Relaxed surfaces of BaMg3Hg2 (C2/m)

Miller indices refer to the conventional cell with roughly a = 19.3 Å, b = 4.6 Å, c = 11.7 Å, beta = 105.9°. A slab's termination, or an adsorbate's site, needn't be the most stable one. Unless it was free, the lattice is the bulk crystal's, which may come from another functional.

A (20-1) slab (12 Ba, 24 Hg and 36 Mg atoms), relaxed in r2SCAN:
72
Lattice="4.6657 0 0 0 25.4966 0 0 0 32.3231" pbc="T T F"
Mg 2.333 4.487 8.065
Ba 0 0.774 8.848
Ba 2.333 13.513 8.865
Mg 0 22.065 9.311
Mg 2.333 9.418 9.36
Mg 2.333 17.531 9.723
Hg 2.333 6.652 9.929
Hg 0 19.269 9.88
Mg 0 4.877 10.033
Hg 2.333 23.724 10.009
Hg 0 11.066 10.069
Hg 0 15.818 10.148
Hg 2.333 2.883 10.344
Mg 2.333 0.527 11.828
Mg 2.333 11.15 11.847
Mg 0 13.466 11.802
Mg 0 23.758 11.82
Mg 2.333 15.635 12.107
Ba 2.333 20.659 12.108
Mg 0 2.793 12.214
Ba 0 8.049 12.238
Mg 2.333 4.966 12.359
Mg 0 17.648 12.389
Hg 0 0.4 13.618
Hg 2.333 13.303 13.606
Mg 0 11.459 14.134
Mg 2.333 24.056 14.135
Hg 0 4.967 14.181
Hg 2.333 17.751 14.189
Hg 0 22.199 14.338
Hg 2.333 9.617 14.405
Mg 2.333 6.452 15.192
Mg 0 19.188 15.171
Ba 2.333 2.428 15.334
Ba 0 15.246 15.338
Mg 2.333 12.132 16.162
Mg 0 24.719 16.161
Ba 0 8.926 16.989
Ba 2.333 21.604 16.985
Mg 0 4.902 17.131
Mg 2.333 17.663 17.152
Hg 0 1.737 17.918
Hg 2.333 14.652 17.985
Hg 2.333 6.388 18.143
Hg 0 19.1 18.134
Mg 0 12.795 18.189
Mg 2.333 25.391 18.19
Hg 2.333 10.954 18.705
Hg 0 23.548 18.718
Mg 2.333 19.203 19.934
Mg 0 6.388 19.964
Ba 2.333 3.305 20.085
Mg 2.333 8.561 20.11
Ba 0 16.192 20.215
Mg 0 21.216 20.216
Mg 0 0.204 20.477
Mg 0 10.827 20.495
Mg 2.333 13.093 20.503
Mg 2.333 23.385 20.521
Hg 0 8.471 21.979
Hg 2.333 21.032 22.175
Hg 2.333 0.288 22.254
Mg 2.333 6.477 22.29
Hg 0 13.126 22.314
Hg 0 4.702 22.395
Hg 2.333 17.581 22.443
Mg 0 19.32 22.6
Mg 0 1.936 22.963
Mg 2.333 14.785 23.012
Ba 2.333 10.581 23.475
Ba 0 23.338 23.458
Mg 0 6.867 24.258

A (20-1) slab (6 Ba, 12 Hg and 18 Mg atoms), relaxed in r2SCAN with the first 15 atoms held:
36
Lattice="4.6657 0 0 2.3329 12.7483 0 0 0 31.4781" pbc="T T F"
Mg 4.666 2.807 12.263
Mg 2.333 5.045 12.393
Hg 4.666 0.356 13.565
Mg 4.666 11.329 14.101
Hg 4.666 5.019 14.193
Hg 2.333 9.53 14.337
Mg 2.333 6.479 15.175
Ba 2.333 2.428 15.317
Mg 2.333 12.051 16.162
Ba 4.666 8.926 17.007
Mg 4.666 4.875 17.148
Hg 4.666 1.824 17.986
Hg 2.333 6.335 18.13
Mg 2.333 0.026 18.222
Hg 2.333 10.998 18.758
Mg 2.332 4.442 8.048
Ba 4.666 0.831 8.828
Mg 2.334 9.359 9.223
Hg 2.331 6.618 9.87
Hg 4.663 11.007 9.919
Mg 4.665 4.842 10.031
Hg 2.334 2.919 10.408
Mg 2.33 11.031 11.739
Mg 2.333 0.521 11.794
Ba 4.663 8.032 12.141
Mg 4.666 6.48 19.908
Mg 2.331 8.557 20.141
Ba 2.337 3.433 20.175
Mg 4.67 0.348 20.543
Mg 4.665 10.754 20.534
Hg 4.664 8.36 22.106
Hg 2.335 0.384 22.301
Hg 4.669 4.852 22.395
Mg 2.334 6.612 22.491
Mg 4.666 2.066 23.01
Ba 2.331 10.639 23.444

A (11-3) slab (12 Ba, 24 Hg and 36 Mg atoms), relaxed in r2SCAN:
72
Lattice="9.7938 0 0 3.3579 16.9499 0 0 0 26.2366" pbc="T T F"
Hg 3.899 8.404 8.123
Mg 7.222 15.942 8.24
Hg 3.105 1.726 8.251
Ba 4.786 4.847 8.488
Ba 9.806 0.079 8.565
Hg 7.927 3.103 8.607
Mg 1.086 3.793 8.571
Mg 1.566 6.913 8.653
Mg 6.579 8.504 8.746
Mg 11.516 10.19 8.691
Mg 4.639 11.189 8.731
Ba 8.241 12.163 8.749
Mg 8.529 5.96 8.804
Mg 12.06 13.456 8.776
Hg 5.185 13.999 9.204
Hg 9.262 8.784 9.295
Hg 9.89 15.312 9.347
Mg 5.825 1.251 9.45
Mg 2.833 2.309 11.001
Hg 2.186 5.134 10.962
Hg 6.777 6.485 11.013
Hg 2.738 11.658 10.96
Mg 9.847 7.088 11.517
Ba 3.758 8.303 11.514
Mg 7.361 9.398 11.602
Mg 10.442 13.57 11.593
Mg 3.536 14.534 11.595
Mg 10.226 10.255 11.669
Mg 5.46 11.988 11.653
Mg 10.938 16.818 11.692
Ba 8.754 3.483 11.805
Ba 7.162 15.553 11.806
Hg 0.729 0.42 12.14
Hg 5.433 1.815 12.297
Hg 8.159 12.175 12.346
Mg 4.741 4.666 12.413
Mg 1.719 5.627 13.823
Hg 10.82 8.478 13.94
Hg 11.452 15.068 13.89
Hg 5.731 9.873 14.096
Ba 7.5 6.81 14.432
Ba 2.656 11.689 14.43
Mg 8.673 10.425 14.545
Mg 6.028 0.038 14.568
Mg 8.893 0.895 14.635
Mg 6.281 12.708 14.642
Mg 9.17 13.672 14.643
Mg 4.358 15.255 14.584
Ba 2.702 1.99 14.723
Mg 6.406 3.205 14.72
Hg 9.476 3.808 15.223
Mg 3.627 7.984 15.236
Hg 4.274 5.159 15.275
Hg 7.079 15.585 15.277
Mg 10.429 9.041 16.787
Hg 6.992 1.508 16.941
Hg 9.721 11.931 16.89
Hg 4.632 13.243 17.032
Mg 7.724 4.333 17.432
Mg 4.738 0.103 17.545
Mg 9.675 1.789 17.491
Mg 7.551 13.787 17.461
Ba 11.371 15.08 17.488
Mg 5.178 16.054 17.506
Mg 4.894 3.38 17.583
Hg 8.326 7.19 17.629
Ba 1.674 5.445 17.748
Mg 5.374 6.5 17.665
Ba 6.447 10.214 17.672
Hg 3.355 8.567 17.986
Mg 2.595 11.301 17.996
Hg 2.56 1.889 18.113

A (100) slab (6 Ba, 12 Hg and 18 Mg atoms), relaxed in r2SCAN:
36
Lattice="4.6657 0 0 0 11.5239 0 0 0 32.7581" pbc="T T F"
Mg 0 3.658 7.814
Hg 0 0.766 8.601
Hg 2.333 5.006 8.879
Ba 0 7.583 8.914
Mg 2.333 10.694 9.136
Mg 2.333 2.214 9.344
Mg 0 4.03 10.78
Hg 2.333 8.922 11.333
Mg 2.333 5.968 11.624
Ba 0 0.229 12.016
Hg 2.333 2.969 12.19
Mg 0 7.825 12.702
Mg 2.333 9.724 14.211
Hg 2.333 6.9 14.344
Ba 0 4.229 14.578
Mg 2.333 1.167 15.193
Hg 0 10.957 15.524
Mg 0 8.042 15.727
Mg 2.333 6.118 17.031
Hg 2.333 3.203 17.234
Mg 0 1.469 17.565
Ba 2.333 9.931 18.18
Hg 0 7.26 18.414
Mg 0 4.437 18.547
Mg 2.333 6.335 20.056
Hg 0 11.192 20.568
Ba 2.333 2.407 20.742
Mg 0 8.192 21.135
Hg 0 5.238 21.425
Mg 2.333 10.13 21.978
Mg 0 0.422 23.414
Mg 0 3.467 23.622
Ba 2.333 6.577 23.844
Hg 0 9.154 23.879
Hg 2.333 1.87 24.157
Mg 2.333 10.502 24.945

A (201) slab (6 Ba, 12 Hg and 18 Mg atoms), relaxed in r2SCAN with the first 11 atoms held:
36
Lattice="4.6657 0 0 -2.3329 16.8534 0 0 0 28.5108" pbc="T T F"
Mg 0 14.077 12.111
Hg 2.333 7.18 12.674
Hg 2.333 2.556 13.243
Mg 0 8.88 13.177
Ba 2.333 11.799 14.149
Ba 0 0 14.255
Ba 0 5.054 14.362
Mg 2.333 7.973 15.334
Hg 0 14.297 15.268
Hg 0 9.674 15.836
Mg 2.333 2.776 16.4
Ba 0 4.648 8.063
Ba 0 9.547 8.254
Mg 0 0.742 9.121
Hg 2.333 7.139 9.145
Hg 2.333 2.436 9.392
Mg 2.333 12.567 10.414
Mg 0 6.909 10.911
Mg 2.333 9.474 11.032
Hg 2.333 15.385 11.001
Mg 2.333 4.778 11.111
Mg 2.333 0.228 11.192
Mg 0 2.678 11.435
Hg 0 11.232 11.365
Hg 2.333 5.68 17.09
Mg 2.333 14.237 17.077
Mg 0 12.126 17.331
Mg 0 16.624 17.314
Hg 0 1.453 17.483
Mg 0 7.417 17.654
Mg 2.333 9.813 17.672
Mg 0 4.26 17.974
Hg 0 14.425 19.12
Hg 0 9.973 19.346
Mg 2.333 16.131 19.399
Ba 2.333 12.3 20.482

A (001) slab (6 Ba, 12 Hg and 18 Mg atoms), relaxed in r2SCAN with the first 16 atoms held:
36
Lattice="9.3314 0 0 -2.3329 9.5119 0 0 0 26.8725" pbc="T T F"
Hg 2.333 4.374 11.516
Hg 6.999 4.374 11.516
Mg 2.333 1.597 11.889
Mg 6.999 1.597 11.889
Hg 0 8.332 12.262
Hg 4.666 8.332 12.262
Mg 2.333 6.72 13
Mg 6.999 6.72 13
Mg 0 0.166 13.538
Mg 4.666 0.166 13.538
Ba 0 3.88 14.185
Ba 4.666 3.88 14.185
Hg 2.333 1.262 14.983
Hg 6.999 1.262 14.983
Mg 0 7.716 15.009
Mg 4.666 7.716 15.009
Hg 4.685 5.856 8.271
Mg 2.095 4.709 8.694
Mg 7.28 4.747 8.685
Hg 2.325 1.758 8.984
Hg 7.013 1.835 8.976
Ba 2.382 8.718 9.528
Ba 6.951 8.712 9.529
Mg 4.665 3.049 10.114
Mg 0.007 2.961 10.27
Mg 0.003 5.957 10.825
Mg 4.665 5.922 11.048
Hg 7.001 6.143 15.944
Hg 2.343 6.216 15.95
Mg 2.475 3.447 17.137
Mg 6.851 3.423 17.137
Ba 4.662 0.145 17.328
Mg 4.659 5.736 17.431
Ba 6.999 9.442 17.364
Mg 0.02 5.828 17.459
Hg -0.008 3.084 18.425

A (401) slab (9 Ba, 18 Hg and 27 Mg atoms), relaxed in r2SCAN with the first 18 atoms held:
54
Lattice="4.6657 0 0 -2.3329 27.2617 0 0 0 26.9213" pbc="T T F"
Mg 2.333 19.659 11.763
Mg 0 21.833 11.964
Mg 2.333 24.007 12.166
Ba 2.333 11.51 12.634
Mg 2.333 2.211 12.757
Mg 2.333 7.514 12.91
Mg 0 26.346 12.901
Hg 0 19.125 13.497
Hg 0 0.71 13.675
Hg 0 9.054 13.789
Ba 2.333 16.405 13.896
Hg 0 23.755 14.003
Hg 2.333 4.838 14.118
Hg 0 13.684 14.295
Mg 0 6.463 14.891
Mg 2.333 25.296 14.882
Mg 0 3.337 15.036
Ba 2.333 21.3 15.158
Mg 0 3.259 8.086
Mg 2.333 5.276 8.317
Mg 0 7.347 8.439
Ba 2.333 22.369 8.913
Mg 2.333 18.373 9.047
Mg 2.333 10.095 9.078
Mg 2.333 13.232 9.363
Hg 2.333 2.703 9.692
Hg 0 19.967 9.719
Hg 0 11.654 9.925
Hg 2.333 7.472 10.032
Ba 0 0.019 10.1
Hg 2.333 15.844 10.454
Hg 0 24.544 10.526
Mg 0 8.914 11.001
Mg 0 17.414 10.971
Mg 0 14.306 11.311
Ba 0 4.915 11.362
Mg 2.333 8.885 15.585
Mg 0 11.033 15.862
Mg 2.333 13.139 16.033
Mg 0 18.474 16.467
Ba 2.333 0.663 16.646
Mg 0 15.377 16.806
Mg 0 23.941 16.903
Hg 0 8.346 17.26
Hg 2.333 16.937 17.333
Hg 2.333 25.418 17.659
Hg 0 3.172 17.844
Ba 2.333 5.794 17.821
Hg 0 21.117 17.86
Hg 0 12.857 18.102
Mg 2.333 19.524 18.406
Mg 2.333 22.665 18.58
Mg 2.333 14.433 18.749
Ba 2.333 10.453 18.912

A (101) slab (9 Ba, 18 Hg and 27 Mg atoms), relaxed in r2SCAN with the first 21 atoms held:
54
Lattice="4.6657 0 0 0 24.8239 0 0 0 28.322" pbc="T T F"
Ba 2.333 21.228 11.937
Mg 0 24.298 12.143
Hg 2.333 1.247 12.201
Mg 0 5.915 12.269
Mg 2.333 3.899 13.106
Ba 2.333 16.311 13.106
Mg 0 1.882 13.943
Hg 2.333 6.55 14.011
Mg 0 8.323 14.069
Ba 2.333 11.393 14.276
Mg 2.333 24.294 14.385
Mg 0 19.537 14.482
Hg 0 22.496 14.46
Hg 0 14.092 14.729
Hg 2.333 2.219 15.726
Hg 2.333 18.639 15.995
Mg 2.333 21.597 15.972
Mg 0 16.84 16.07
Ba 0 4.918 16.179
Mg 2.333 7.988 16.385
Hg 0 9.76 16.444
Mg 2.333 15.663 8.028
Hg 0 17.392 7.976
Mg 2.333 21.952 8.286
Mg 0 20.11 8.954
Ba 0 7.79 9.083
Mg 2.333 18.233 9.63
Hg 0 22.882 9.593
Mg 2.333 24.503 9.93
Ba 0 2.927 10.127
Mg 0 15.703 10.183
Hg 2.333 14.029 10.397
Mg 2.333 11.174 10.469
Hg 2.333 5.653 10.553
Hg 0 18.532 11.493
Hg 0 10.129 11.725
Mg 2.333 8.347 11.824
Mg 0 13.072 11.82
Mg 2.333 14.508 16.491
Ba 0 0.027 17.293
Mg 0 12.515 17.258
Mg 2.333 10.365 18.179
Mg 2.333 16.899 18.329
Hg 0 15.2 18.423
Ba 0 19.963 18.416
Mg 2.333 3.14 18.643
Hg 2.333 6.162 18.648
Hg 2.333 22.706 18.692
Mg 0 8.012 18.765
Mg 0 4.977 19.82
Hg 0 10.946 19.759
Hg 0 2.079 20.007
Mg 2.333 0.399 20.197
Ba 2.333 13.479 20.28
